Relaxed surfaces of Sc5S7 (C2/m)

Miller indices refer to the conventional cell with roughly a = 12.1 Å, b = 3.6 Å, c = 11.1 Å, beta = 104.3°. A slab's termination, or an adsorbate's site, needn't be the most stable one. Unless it was free, the lattice is the bulk crystal's, which may come from another functional.

A (001) slab (7 S and 5 Sc atoms), relaxed in r2SCAN with the first 4 atoms held:
12
Lattice="3.5795 0 0 -1.7898 6.0261 0 0 0 24.1224" pbc="T T F"
S 0 4.091 10.568
S 0 1.068 12.074
Sc 1.79 2.913 12.386
S 0 4.26 13.825
S 1.79 4.545 7.507
Sc 0 3.043 8.299
S 1.79 1.317 8.816
Sc 1.79 5.801 9.725
Sc 1.79 5.993 14.489
S 1.79 1.633 15.214
Sc 0 3.268 16.064
S 1.79 4.804 16.809

A (001) slab (7 S and 5 Sc atoms), relaxed in r2SCAN with the first 7 atoms held:
12
Lattice="3.5795 0 0 -1.7898 6.0261 0 0 0 24.1224" pbc="T T F"
S 1.79 4.545 6.257
Sc 0 3.043 7.049
S 1.79 1.317 7.566
Sc 1.79 5.801 8.475
S 0 4.091 9.318
S 0 1.068 10.824
Sc 1.79 2.913 11.136
S 0 4.365 12.42
Sc 0 0.024 13.178
S 1.79 1.725 13.854
Sc 0 3.369 14.674
S 1.79 4.875 15.476

A (001) slab (7 S and 5 Sc atoms), relaxed in r2SCAN with the first 7 atoms held:
12
Lattice="3.5795 0 0 -1.7898 6.0261 0 0 0 24.1224" pbc="T T F"
S 1.79 4.804 6.063
Sc 0 3.268 6.809
S 1.79 1.633 7.658
Sc 1.79 5.993 8.383
S 0 4.26 9.047
Sc 1.79 2.913 10.487
S 0 1.068 10.798
S 0 4.12 12.198
Sc 1.79 5.81 13.097
S 1.79 1.331 13.995
Sc 0 3.059 14.48
S 1.79 4.548 15.299

A (001) slab with O added as an adsorbate (1 O, 14 S and 10 Sc atoms), relaxed in r2SCAN with the first 14 atoms held:
25
Lattice="1.7898 6.0261 0 -7.159 0 0 0 0 24.1224" pbc="T T F"
S -5.369 4.545 6.257
S -1.79 4.545 6.257
Sc -3.58 3.043 7.049
Sc 0 3.043 7.049
S -5.369 1.317 7.566
S -1.79 1.317 7.566
Sc -5.369 5.801 8.475
Sc -1.79 5.801 8.475
S -3.58 4.091 9.318
S 0 4.091 9.318
S -3.58 1.068 10.824
S 0 1.068 10.824
Sc -5.369 2.913 11.136
Sc -1.79 2.913 11.136
S 0.04 4.277 12.52
S -3.62 4.365 12.483
Sc -1.735 5.943 13.167
S -5.306 1.718 13.628
S -1.801 1.698 13.602
Sc 0.031 0.244 14.716
Sc -3.504 3.241 14.693
Sc 0.021 3.203 15.009
S -1.796 4.898 15.458
O -0.088 1.562 15.972
S -5.211 4.258 16.131

A (001) slab with O added as an adsorbate (1 O, 14 S and 10 Sc atoms), relaxed in r2SCAN with the first 14 atoms held:
25
Lattice="1.7898 6.0261 0 -7.159 0 0 0 0 24.1224" pbc="T T F"
S -5.369 4.545 6.257
S -1.79 4.545 6.257
Sc -3.58 3.043 7.049
Sc 0 3.043 7.049
S -5.369 1.317 7.566
S -1.79 1.317 7.566
Sc -5.369 5.801 8.475
Sc -1.79 5.801 8.475
S -3.58 4.091 9.318
S 0 4.091 9.318
S -3.58 1.068 10.824
S 0 1.068 10.824
Sc -5.369 2.913 11.136
Sc -1.79 2.913 11.136
S -3.618 4.346 12.443
S 0.036 4.341 12.451
Sc -7.14 0.026 13.317
Sc -3.603 0.032 13.269
S -1.789 1.811 13.529
S -5.367 1.775 13.801
O -1.798 4.807 14.751
Sc -3.323 3.504 15.052
Sc -0.287 3.507 15.062
S -5.385 4.925 15.54
S -1.821 2.537 16.676

A (001) slab (14 S and 10 Sc atoms), relaxed in r2SCAN with the first 14 atoms held:
24
Lattice="1.7898 6.0261 0 -7.159 0 0 0 0 24.1224" pbc="T T F"
S -5.369 4.545 6.257
S -1.79 4.545 6.257
Sc -3.58 3.043 7.049
Sc 0 3.043 7.049
S -5.369 1.317 7.566
S -1.79 1.317 7.566
Sc -5.369 5.801 8.475
Sc -1.79 5.801 8.475
S -3.58 4.091 9.318
S 0 4.091 9.318
S -3.58 1.068 10.824
S 0 1.068 10.824
Sc -5.369 2.913 11.136
Sc -1.79 2.913 11.136
S -3.579 4.365 12.419
S 0 4.366 12.418
Sc -3.579 0.019 13.183
Sc 0.002 0.02 13.179
S -5.37 1.726 13.844
S -1.788 1.722 13.856
Sc -3.58 3.366 14.673
Sc 0.002 3.369 14.672
S -5.37 4.873 15.475
S -1.789 4.868 15.478

A (31-1) slab (28 S and 20 Sc atoms), relaxed in r2SCAN+rVV10:
48
Lattice="8.0453 0 0 3.6339 10.7272 0 0 0 24.6371" pbc="T T F"
S 4.918 2.44 7.233
Sc 2.474 2.453 8.028
S 8.243 3.979 8.047
S 8.277 0.809 8.098
S 3.3 5.202 8.216
Sc 5.77 4.591 8.253
Sc 5.749 0.371 8.41
S 6.886 10.573 8.491
S 6.571 7.053 8.594
Sc 9.077 6.321 8.682
S 10.219 8.707 8.925
Sc 4.723 9.287 9.148
Sc 7.963 2.379 10.268
S 2.475 2.684 10.43
S 5.881 4.171 10.699
S 5.831 0.962 10.809
Sc 3.429 4.993 10.79
Sc 3.334 0.391 10.991
S 9.148 5.857 11.043
Sc 6.748 6.631 11.163
S 4.444 10.637 11.217
S 4.288 7.4 11.294
Sc 10.326 9.179 11.618
S 7.77 8.888 11.804
S 8.129 2.893 12.833
Sc 5.574 2.601 13.019
S 3.567 4.38 13.343
S 3.41 1.143 13.42
Sc 9.152 5.15 13.474
Sc 0.887 0.662 13.646
S 6.752 5.924 13.594
S 6.435 0.091 13.828
Sc 4.425 6.788 13.847
S 10.019 7.609 13.938
S 5.38 9.097 14.207
Sc 7.937 9.401 14.369
Sc 3.132 2.494 15.489
S 5.68 3.073 15.712
S 9.328 4.728 16.043
Sc 6.822 5.46 15.955
S 0.968 1.208 16.146
Sc 6.517 0.683 16.227
S 4.554 6.579 16.421
Sc 10.129 7.189 16.384
S 3.989 0.245 16.539
S 7.656 7.802 16.59
Sc 5.38 9.328 16.609
S 10.981 9.341 17.404

A (001) slab (7 S and 5 Sc atoms), relaxed in r2SCAN+rVV10 with the first 4 atoms held:
12
Lattice="3.5683 0 0 -1.7842 6.0064 0 0 0 24.0997" pbc="T T F"
S 1.784 1.763 10.291
Sc 0 3.099 11.731
S 1.784 4.946 12.037
S 1.784 1.929 13.531
S 0 1.205 7.31
Sc 1.784 2.747 8.05
S 0 4.372 8.912
Sc 0 0.031 9.631
Sc 0 0.219 14.369
S 0 4.682 15.27
Sc 1.784 2.965 15.805
S 0 1.459 16.594

A (31-3) slab (35 S and 25 Sc atoms), relaxed in r2SCAN+rVV10:
60
Lattice="8.0453 0 0 -1.1142 12.3492 0 0 0 25.7105" pbc="T T F"
S 2.075 9.409 7.334
S 2.103 0.836 7.42
S 6.741 7.789 7.817
Sc 4.38 8.81 7.937
S 3.62 6.404 8.093
Sc 1.155 7.133 8.155
Sc 8.029 0.135 8.444
S 4.555 11.887 8.356
S 0.366 4.659 8.469
Sc 5.972 5.346 8.527
S 4.829 3.135 8.631
Sc 2.122 11.476 8.829
Sc 2.338 2.806 9.113
S -0.168 10.749 9.847
S 0.092 1.83 10.161
S 4.343 9.092 10.297
Sc 5.604 1.448 10.389
Sc 6.828 8.406 10.394
S 1.129 7.509 10.537
Sc 3.49 6.666 10.719
S 3.178 0.937 10.827
S 5.989 5.94 10.926
S 2.508 4.346 11.149
Sc -0.052 4.168 11.43
Sc -0.075 12.25 12.019
S 5.367 12.065 12.167
S 5.781 3.077 12.423
S 1.891 10.433 12.564
Sc 4.387 9.713 12.721
Sc 3.297 2.665 12.855
S 6.763 8.839 12.855
Sc 1.094 7.966 12.989
S 3.59 7.246 13.147
S 0.813 2.253 13.288
S 0.113 5.614 13.543
Sc 5.555 5.429 13.692
Sc 6.647 1.162 14.28
S 4.086 0.984 14.562
S -0.509 11.739 14.784
S 3.417 4.393 14.884
Sc 1.991 11.013 14.992
S 4.351 10.17 15.173
Sc 0.99 3.882 15.321
Sc 6.698 9.273 15.316
S 1.137 8.587 15.414
S 6.502 3.5 15.55
S 5.649 6.93 15.863
Sc 4.256 2.523 16.598
Sc 3.358 6.203 16.881
S 1.766 2.195 17.08
S 6.228 0.671 17.242
Sc -0.491 12.332 17.183
Sc 6.611 5.195 17.267
S 0.926 5.792 17.355
Sc 4.326 10.546 17.555
S 1.861 11.275 17.617
Sc 1.101 8.869 17.773
S 6.785 9.89 17.893
S 4.492 4.493 18.29
S 3.405 8.27 18.377

A (203) slab (28 S and 20 Sc atoms), relaxed in r2SCAN+rVV10 with the first 15 atoms held:
48
Lattice="3.5683 0 0 -1.7842 23.3419 0 0 0 26.2607" pbc="T T F"
Sc 1.784 21.498 11.32
Sc 0 18.003 11.754
Sc 1.784 14.508 12.189
S 0 1.994 12.953
S 0 5.359 13.007
S 1.784 19.319 13.048
S 0 9.001 13.13
Sc 1.784 10.769 13.108
Sc 1.784 7.234 13.152
S 0 22.026 13.212
S 0 12.644 13.253
S 0 16.009 13.307
Sc 1.784 3.495 14.072
Sc 0 0 14.506
Sc 0 19.847 14.941
S 1.784 14.567 7.426
S 0 10.738 7.959
Sc 1.784 12.338 8.704
Sc 0 15.551 8.844
S 1.784 3.681 9.999
Sc 0 9.262 10.093
S 1.784 0.106 10.249
S 1.784 7.318 10.281
S 0 13.655 10.327
S 0 20.054 10.255
S 1.784 16.689 10.359
Sc 0 1.844 10.48
Sc 0 5.437 10.499
S 1.784 10.868 10.726
S 1.784 7.057 15.528
S 1.784 1.353 15.752
Sc 0 12.49 15.762
S 0 4.092 16.017
S 1.784 10.583 15.984
Sc 0 16.03 15.989
S 1.784 17.994 15.961
S 1.784 14.218 16.112
S 1.784 21.338 16.095
Sc 0 8.592 16.292
Sc 1.784 5.455 17.5
Sc 0 2.053 17.736
S 0 7.107 18.296
S 0 16.35 18.534
Sc 1.784 18.042 18.455
Sc 1.784 21.681 18.544
S 1.784 0.052 18.756
S 1.784 3.396 18.894
S 0 19.851 19.063

A (001) slab (7 S and 5 Sc atoms), relaxed in r2SCAN+rVV10 with the first 4 atoms held:
12
Lattice="3.5683 0 0 -1.7842 6.0064 0 0 0 24.1533" pbc="T T F"
S 1.784 4.946 10.291
S 1.784 1.929 11.784
Sc 0 0.197 12.515
S 0 4.642 13.344
S 0 4.46 7.305
Sc 1.784 5.971 8.053
S 1.784 1.757 8.422
Sc 0 3.221 9.544
Sc 1.784 2.97 14.155
S 0 1.306 14.957
Sc 0 5.594 15.658
S 1.785 4.114 16.47

A (101) slab (21 S and 15 Sc atoms), relaxed in r2SCAN+rVV10 with the first 12 atoms held:
36
Lattice="3.5683 0 0 0 18.212 0 0 0 24.9093" pbc="T T F"
S 1.784 17.106 10.977
S 0 2.206 11.221
S 0 5.524 11.783
Sc 1.784 7.355 12.209
Sc 1.784 14.692 12.356
Sc 0 0 12.455
S 0 9.106 12.455
Sc 1.784 3.52 12.553
Sc 1.784 10.856 12.7
S 0 12.688 13.126
S 0 16.006 13.688
S 1.784 1.106 13.933
S 1.784 15.562 7.623
S 0 11.767 7.657
S 1.784 0.731 8.25
S 1.784 4.324 8.577
Sc 0 2.405 8.744
Sc 1.784 13.29 8.68
Sc 0 16.737 8.944
Sc 0 6.002 9.311
S 1.784 7.923 9.388
Sc 0 9.963 9.409
S 0 14.419 10.349
S 1.784 11.386 10.378
S 1.784 6.826 14.532
S 0 3.793 14.56
Sc 0 8.249 15.5
S 1.784 10.288 15.522
Sc 0 12.21 15.598
Sc 0 1.475 15.965
Sc 1.784 4.922 16.229
Sc 0 15.807 16.165
S 1.784 13.888 16.332
S 1.784 17.481 16.659
S 1.784 2.65 17.287
S 0 6.445 17.252

A (10-1) slab (42 S and 30 Sc atoms), relaxed in r2SCAN+rVV10 with the first 28 atoms held:
72
Lattice="7.1367 0 0 0 14.1613 0 0 0 28.5068" pbc="T T F"
S 1.784 3.143 11.986
S 5.353 3.143 11.986
Sc 1.784 10.224 11.986
Sc 5.353 10.224 11.986
S 0 0.187 13.012
S 3.568 0.187 13.012
Sc 1.784 6.691 13.023
Sc 5.353 6.691 13.023
S 0 8.655 12.958
S 3.568 8.655 12.958
Sc 0 2.746 13.708
Sc 3.568 2.746 13.708
S 0 5.249 14.216
S 3.568 5.249 14.216
S 1.784 11.26 14.29
S 5.353 11.26 14.29
Sc 1.784 13.764 14.799
Sc 5.353 13.764 14.799
S 1.784 2.161 15.495
S 5.353 2.161 15.495
S 1.784 7.855 15.549
S 5.353 7.855 15.549
Sc 0 9.818 15.484
Sc 3.568 9.818 15.484
Sc 0 6.286 16.521
Sc 3.568 6.286 16.521
S 0 13.367 16.521
S 3.568 13.367 16.521
S 1.693 11.431 7.405
S 5.446 11.433 7.406
S 0 7.272 7.519
Sc 0 9.624 8.284
Sc 0.002 12.842 8.389
S 1.782 4.135 8.508
S 5.355 4.136 8.509
Sc 3.569 10.706 8.847
Sc 1.658 6.466 9.261
Sc 5.48 6.467 9.262
S 0 0.896 9.533
S 3.568 0.898 9.62
S 1.91 8.969 9.768
S 5.227 8.969 9.769
Sc 0 3.43 10.116
Sc 3.568 3.42 10.108
S 0 11.929 10.767
S 3.568 6.042 10.931
S 0.001 6.005 11.037
S 3.569 11.916 11.014
Sc 1.827 14.105 11.156
Sc 5.309 14.105 11.154
Sc 3.612 2.405 17.352
Sc 7.094 2.405 17.351
S 5.352 4.593 17.493
S 1.783 10.505 17.47
S 5.353 10.467 17.575
S 1.784 4.58 17.74
Sc 1.784 13.08 18.391
Sc 5.352 13.09 18.398
S 3.694 7.541 18.738
S 7.011 7.541 18.739
S 5.353 1.451 18.886
S 1.784 1.452 18.973
Sc 0.126 10.043 19.246
Sc 3.441 10.043 19.245
Sc 5.352 5.804 19.659
S 0.002 12.374 19.999
S 3.566 12.373 19.998
Sc 1.782 3.667 20.118
Sc 1.784 6.886 20.223
S 1.784 9.237 20.988
S 0.091 5.078 21.102
S 3.475 5.077 21.1

A (311) slab (35 S and 25 Sc atoms), relaxed in r2SCAN+rVV10:
60
Lattice="8.0453 0 0 0.3366 11.594 0 0 0 26.8057" pbc="T T F"
S 7.056 5.615 7.406
S 3.712 10.364 8.094
S 8.035 0.185 8.336
Sc 4.884 6.315 8.257
S 2.507 6.792 8.334
S 4.894 1.944 8.507
Sc 5.981 11.227 8.532
Sc 2.373 1.012 8.59
S 1.574 3.365 8.594
Sc 7.166 3.563 9.042
Sc 8.224 7.26 9.026
S 5.832 8.162 9.562
S 4.934 4.639 10.049
Sc 2.431 5.047 10.248
S 1.115 9.121 10.647
Sc 3.668 9.544 10.585
S 8.089 5.593 10.803
S 5.865 11.104 10.946
Sc 0.362 11.53 10.917
S 2.506 0.547 11.004
Sc 4.67 2.113 11.195
S 7.248 2.348 11.268
Sc 5.825 6.511 11.616
S 3.319 7.045 11.936
S 2.616 3.492 12.38
Sc 0.158 4.087 12.863
S 6.863 8.193 13.139
Sc 1.383 8.525 13.172
S 3.511 9.999 13.323
S 5.84 4.768 13.403
Sc 6.008 10.565 13.403
S 0.46 11.13 13.483
Sc 2.251 1.01 13.634
S 4.816 1.342 13.667
Sc 3.476 5.448 13.943
S 1.018 6.043 14.426
S 0.315 2.491 14.87
Sc 5.854 3.024 15.19
S 4.431 7.187 15.537
Sc 7.009 7.422 15.611
S 1.128 8.989 15.802
Sc 3.609 9.6 15.888
S 6.151 10.025 15.86
S 3.59 3.943 16.002
S 2.519 0.414 16.158
Sc 8.348 11.586 16.221
Sc 1.202 4.488 16.558
S 6.746 4.896 16.756
S 5.847 1.373 17.243
Sc 3.455 2.275 17.78
Sc 4.513 5.973 17.764
S 2.06 6.17 18.212
Sc 1.261 8.523 18.215
S 6.785 7.591 18.299
Sc 6.035 9.902 18.274
S 1.127 2.743 18.472
Sc 6.796 3.22 18.548
S 3.644 9.35 18.469
S 8.304 10.765 18.711
S 4.623 3.92 19.399

A (10-2) slab (28 S and 20 Sc atoms), relaxed in r2SCAN+rVV10 with the first 14 atoms held:
48
Lattice="3.5683 0 0 0 23.8307 0 0 0 26.2426" pbc="T T F"
Sc 0 15.298 11.784
Sc 1.784 18.62 11.972
Sc 0 22.529 12.841
S 1.784 4.181 12.924
S 0 11.151 13.05
S 1.784 7.809 13.056
Sc 0 2.36 13.226
S 1.784 14.275 13.226
S 0 17.399 13.402
S 1.784 20.742 13.395
S 1.784 0.539 13.528
Sc 0 6.021 13.611
Sc 1.784 9.93 14.48
Sc 0 13.252 14.667
S 1.784 11.616 7.339
S 1.784 18.602 7.445
S 1.784 15.203 7.505
S 1.784 8.058 7.812
Sc 0 9.767 7.817
Sc 0 13.462 7.808
S 0 22.136 7.79
Sc 0 17.172 8.496
Sc 1.784 20.66 8.834
Sc 0 23.741 9.608
S 0 2.363 10.299
S 0 9.769 10.29
S 0 13.205 10.27
S 0 19.475 10.341
S 0 5.992 10.438
Sc 1.784 7.817 10.395
S 1.784 16.536 10.44
Sc 1.784 4.184 10.465
S 1.784 22.646 10.856
Sc 1.784 11.557 11.226
Sc 1.784 17.054 15.422
S 0 2.537 15.579
S 1.784 5.51 15.694
S 1.784 12.016 15.881
Sc 1.784 20.807 15.886
S 0 8.821 15.991
S 0 15.484 16.144
Sc 1.784 0.917 16.23
S 0 22.723 16.191
S 0 19.065 16.302
Sc 1.784 7.427 17.216
Sc 0 4.192 17.448
S 1.784 2.629 18.258
S 0 6.424 18.634

A (20-3) slab (42 S and 30 Sc atoms), relaxed in r2SCAN+rVV10 with the first 26 atoms held:
72
Lattice="7.1367 0 0 1.7842 18.6587 0 0 0 25.2271" pbc="T T F"
S 1.784 15.683 10.892
S 5.353 15.683 10.892
S 3.568 12.566 11.169
S 7.137 12.566 11.169
S 1.784 9.26 11.659
S 5.353 9.26 11.659
S 1.784 5.65 12.052
S 5.353 5.65 12.052
Sc 3.568 7.571 12.466
Sc 7.137 7.571 12.466
Sc 3.568 14.879 12.467
Sc 7.137 14.879 12.467
Sc 3.568 3.892 12.614
Sc 7.137 3.892 12.614
Sc 3.568 0.214 12.761
Sc 7.137 0.214 12.761
Sc 1.784 11.565 12.761
Sc 5.353 11.565 12.761
S 1.784 2.134 13.176
S 5.353 2.134 13.176
S 3.568 17.184 13.568
S 7.137 17.184 13.568
S 1.784 13.877 14.058
S 5.353 13.877 14.058
S 3.568 10.761 14.335
S 7.137 10.761 14.335
S 5.353 2.488 7.836
S 1.78 17.603 7.823
S 5.357 17.603 7.823
S 3.568 14.095 8.119
S 7.136 14.061 8.082
S 3.562 10.596 8.534
S 7.144 10.589 8.535
Sc 3.727 1.044 9.11
Sc 6.978 1.044 9.11
Sc 1.792 12.651 9.144
Sc 5.344 12.653 9.145
Sc 7.137 16.371 9.098
Sc 3.568 16.456 9.142
S 3.612 6.992 9.176
S 7.093 6.991 9.18
Sc 1.783 8.905 9.202
Sc 5.354 8.936 9.201
Sc 5.353 4.794 9.448
Sc 1.785 5.303 9.669
S 3.393 3.417 10.128
S 7.313 3.417 10.128
S 1.784 0.175 10.631
S 5.353 0.081 10.724
S 5.353 7.704 14.503
S 1.784 7.61 14.596
S 3.392 4.368 15.099
S 7.312 4.368 15.099
Sc 1.784 2.481 15.559
Sc 5.352 2.991 15.779
S 3.612 0.793 16.047
Sc 3.569 17.538 16.025
Sc 7.136 17.507 16.026
S 7.093 0.792 16.051
Sc 3.727 6.741 16.117
Sc 6.978 6.741 16.117
Sc 1.784 9.987 16.085
Sc 5.352 10.072 16.129
Sc 3.561 13.793 16.083
Sc 7.145 13.79 16.082
S 1.791 15.847 16.693
S 5.345 15.854 16.692
S 1.784 12.348 17.108
S 5.353 12.382 17.146
S 5.352 5.297 17.391
S 3.573 8.84 17.405
S 7.132 8.84 17.405

A (51-5) slab (49 S and 35 Sc atoms), relaxed in r2SCAN+rVV10 with the first 30 atoms held:
84
Lattice="10.7545 0 0 5.1851 13.1779 0 0 0 26.2788" pbc="T T F"
S 2.467 2.147 11.122
Sc 4.978 2.708 11.377
Sc 14.614 10.749 11.411
Sc 11.4 7.773 11.609
Sc 6.95 12.911 11.575
S 13.911 8.335 11.864
S 4.245 5.107 12.243
S 6.307 10.414 12.196
Sc 6.709 5.823 12.302
S 9.302 12.412 12.302
S 7.112 1.232 12.408
S 9.174 6.539 12.36
S 10.262 3.312 12.739
Sc 2.018 3.873 12.994
Sc 11.654 11.914 13.028
Sc 9.559 0.897 13.192
Sc 8.44 8.938 13.226
S 10.951 9.499 13.482
S 14.101 11.579 13.813
S 1.157 0.399 13.919
S 12.039 6.272 13.861
Sc 3.749 6.988 13.919
S 4.152 2.397 14.025
S 6.214 7.704 13.977
S 7.302 4.476 14.356
Sc 9.813 5.038 14.611
Sc 8.694 13.078 14.646
Sc 6.599 2.062 14.809
Sc 5.48 10.103 14.844
S 7.991 10.664 15.099
S 7.349 8.327 7.597
S 10.431 10.709 7.585
S 13.472 13.045 7.707
Sc 9.782 8.4 8.371
Sc 12.769 10.653 8.364
S 4.27 4.811 8.536
S 9.324 5.901 8.518
Sc 6.83 6.004 8.628
Sc 15.787 13.04 8.585
S 10.698 2.519 8.692
S 4.494 10.4 8.916
S 12.289 8.128 9.02
S 7.393 12.167 9.117
Sc 2.097 3.562 9.168
S 5.234 1.136 9.37
Sc 6.794 9.656 9.637
Sc 9.811 11.872 9.8
Sc 7.604 0.914 9.903
Sc 3.482 6.591 10.096
S 7.18 3.933 10.425
S 5.973 7.363 10.441
Sc 9.671 4.512 10.519
S 9.227 9.338 10.607
S 12.279 11.53 10.601
S 12.11 5.311 10.737
S 10.026 0.085 10.907
S 11.112 12.767 15.338
S 9.139 7.44 15.504
S 8.941 1.507 15.563
S 14.017 8.936 15.616
S 11.977 3.585 15.671
Sc 11.556 8.103 15.655
S 4.411 5.638 16.142
Sc 6.939 6.248 16.06
Sc 0.582 1.122 16.337
Sc 3.749 3.148 16.306
S 5.048 11.796 16.813
S 3.02 0.798 17.031
Sc 8.669 9.371 17.098
S 5.931 2.644 17.234
S 8.735 4.747 17.297
S 11.045 10.053 17.273
Sc 13.385 10.99 17.329
S 6.343 8.265 17.534
Sc 3.758 7.603 17.632
Sc 10.255 12.464 17.705
Sc 8.287 2.088 17.811
Sc 11.046 4.451 17.802
S 12.2 6.664 17.818
S 10.689 2.152 18.639
Sc 5.914 10.408 18.62
S 12.555 12.969 18.622
S 8.253 11.1 18.879
S 14.349 9.622 19.174

A (313) slab (42 S and 30 Sc atoms), relaxed in r2SCAN+rVV10:
72
Lattice="8.0453 0 0 -2.9607 14.5101 0 0 0 27.0898" pbc="T T F"
S 0.408 14.198 7.553
Sc 4.781 11.105 7.895
S 2.517 11.72 8.105
Sc 5.665 0.341 8.213
S 0.012 1.003 8.22
S 4.594 8.789 8.231
Sc 2.42 1.687 8.737
S 4.919 2.557 8.935
S -0.902 6.345 9.12
Sc 2.5 9.542 9.537
S 1.622 3.897 9.571
S -2.06 12.328 9.57
Sc 0.519 12.641 9.684
Sc 4.898 6.916 9.917
Sc 7.192 3.993 10.029
S 0.074 9.951 10.001
S 2.464 7.199 10.406
S 2.614 14.038 10.493
Sc 0.046 0.02 10.596
S 2.538 0.497 10.887
Sc 0.107 7.642 11.114
S 4.928 4.665 11.256
Sc 4.668 1.891 11.547
S 3.558 10.599 11.511
S 7.232 2.106 11.746
Sc 2.447 4.985 11.669
Sc -1.877 10.828 11.697
S 5.717 8.113 11.964
S 0.046 5.348 12.334
S 0.242 12.243 12.321
Sc 2.722 12.767 12.658
S 5.245 13.231 12.817
S 2.682 2.831 13.174
Sc 5.809 5.886 13.348
S 1.093 8.68 13.373
Sc 2.354 0.068 13.507
Sc 3.653 9.041 13.582
S 4.915 0.428 13.716
Sc 0.199 3.222 13.742
S 3.326 6.277 13.916
S 5.848 10.387 14.273
Sc 0.325 10.851 14.432
S 5.962 3.76 14.756
S 2.805 11.375 14.769
S 0.291 0.995 15.126
S -1.224 7.002 15.344
Sc 3.561 4.123 15.421
Sc 4.924 12.791 15.393
Sc 1.34 7.217 15.543
S -0.51 13.02 15.579
S 1.079 4.443 15.833
Sc 5.901 1.466 15.975
S 3.47 8.611 16.203
Sc 5.962 9.088 16.494
S 0.433 9.58 16.597
S 3.543 1.909 16.683
Sc 6.861 5.115 17.061
S 2.973 13.667 17.089
Sc 1.11 2.192 17.173
Sc 2.529 10.977 17.406
S 4.386 5.211 17.519
S 5.107 11.29 17.52
Sc 0.548 14.076 17.553
S 6.91 2.763 17.97
S 1.089 6.551 18.154
Sc 3.587 7.421 18.353
S 1.414 0.319 18.859
S 5.996 8.106 18.87
Sc 0.343 8.767 18.876
S 0.53 11.899 18.985
Sc -1.734 12.513 19.195
S 2.64 9.42 19.536
